Relaxed crystal structures

Bi2SbSe4 (C2/m), relaxed in r2SCAN+rVV10:
{"group": "C2/m", "cell": {"a": 15.426, "b": 4.018, "c": 7.391, "beta": 113.3}, "sites": [["Bi", "4i", 0.2676, 0, 0.2806], ["Sb", "2a", 0, 0, 0], ["Se", "4i", 0.1246, 0, 0.4493], ["Se", "4i", 0.3749, 0, 0.0246]]}

SnTa2Se4 (Imm2), relaxed in r2SCAN+rVV10:
{"group": "Imm2", "cell": {"a": 3.439, "b": 15.836, "c": 6.029}, "sites": [["Sn", "2a", 0, 0, 0], ["Ta", "4d", 0, 0.2491, 0.0635], ["Se", "4d", 0, 0.1455, 0.726], ["Se", "4d", 0, 0.3549, 0.7365]]}

KTa2Se4 (Pm), relaxed in r2SCAN+rVV10:
{"group": "Pm", "cell": {"a": 6.189, "b": 3.549, "c": 8.082, "beta": 90.13}, "sites": [["K", "1a", 0, 0, 0], ["Ta", "1a", 0.1289, 0, 0.4954], ["Ta", "1b", 0.532, 0.5, 0.4838], ["Se", "1a", 0.421, 0, 0.2653], ["Se", "1a", 0.7473, 0, 0.6595], ["Se", "1b", 0.2449, 0.5, 0.7133], ["Se", "1b", 0.9109, 0.5, 0.3196]]}

KTa2Se4 (Pm), relaxed in PBEsol:
{"group": "Pm", "cell": {"a": 6.158, "b": 3.465, "c": 8.171, "beta": 90.27}, "sites": [["K", "1a", 0, 0, 0], ["Ta", "1a", 0.126, 0, 0.4963], ["Ta", "1b", 0.5295, 0.5, 0.4833], ["Se", "1a", 0.4133, 0, 0.2657], ["Se", "1a", 0.7496, 0, 0.6592], ["Se", "1b", 0.2464, 0.5, 0.7134], ["Se", "1b", 0.9035, 0.5, 0.3197]]}

Cu2GeSe4 (I-42m), relaxed in r2SCAN+rVV10:
{"group": "I-42m", "cell": {"a": 5.384, "c": 10.6}, "sites": [["Cu", "4d", 0, 0.5, 0.25], ["Ge", "2a", 0, 0, 0], ["Se", "8i", 0.2349, 0.2349, 0.3804]]}

NiV2Se4 (C2/m), relaxed in r2SCAN+rVV10:
{"group": "C2/m", "cell": {"a": 12.919, "b": 3.616, "c": 6.171, "beta": 116.39}, "sites": [["Ni", "2a", 0, 0, 0], ["V", "4i", 0.2585, 0, 0.2991], ["Se", "4i", 0.1109, 0, 0.4472], ["Se", "4i", 0.3651, 0, 0.0223]]}

LiTa2Se4 (P-3m1), relaxed in r2SCAN+rVV10:
{"group": "P-3m1", "cell": {"a": 3.476, "c": 13.113}, "sites": [["Li", "1a", 0, 0, 0], ["Ta", "2c", 0, 0, 0.2595], ["Se", "2d", "1/3", "2/3", 0.1315], ["Se", "2d", "1/3", "2/3", 0.3834]]}

Cs2TiSe4 (C2/m), relaxed in r2SCAN+rVV10:
{"group": "C2/m", "cell": {"a": 15.093, "b": 7.721, "c": 10.198, "beta": 121.68}, "sites": [["Cs", "4i", 0.0889, 0, 0.347], ["Cs", "4i", 0.341, 0, 0.2196], ["Ti", "4i", 0.3536, 0, 0.8111], ["Se", "4i", 0.1852, 0, 0.7594], ["Se", "4i", 0.3738, 0, 0.5995], ["Se", "8j", 0.0861, 0.2415, 0.0231]]}

NiRh2Se4 (C2/m), relaxed in r2SCAN+rVV10:
{"group": "C2/m", "cell": {"a": 12.439, "b": 3.673, "c": 6.371, "beta": 119.89}, "sites": [["Ni", "2a", 0, 0, 0], ["Rh", "4i", 0.2608, 0, 0.2742], ["Se", "4i", 0.1235, 0, 0.4533], ["Se", "4i", 0.3705, 0, 0.0313]]}

Ni2CoSe4 (Cm), relaxed in r2SCAN+rVV10:
{"group": "Cm", "cell": {"a": 12.136, "b": 3.567, "c": 6.141, "beta": 119.62}, "sites": [["Ni", "2a", 0, 0, 0], ["Ni", "2a", 0.2554, 0, 0.2797], ["Co", "2a", 0.5181, 0, 0.5518], ["Se", "2a", 0.1358, 0, 0.8102], ["Se", "2a", 0.3843, 0, 0.7269], ["Se", "2a", 0.6239, 0, 0.3046], ["Se", "2a", 0.8941, 0, 0.2526]]}

LiZn3Se4 (I-42m), relaxed in r2SCAN+rVV10:
{"group": "I-42m", "cell": {"a": 5.632, "c": 11.264}, "sites": [["Zn", "4d", 0, 0.5, 0.25], ["Zn", "2b", 0, 0, 0.5], ["Li", "2a", 0, 0, 0], ["Se", "8i", 0.2468, 0.2468, 0.3739]]}
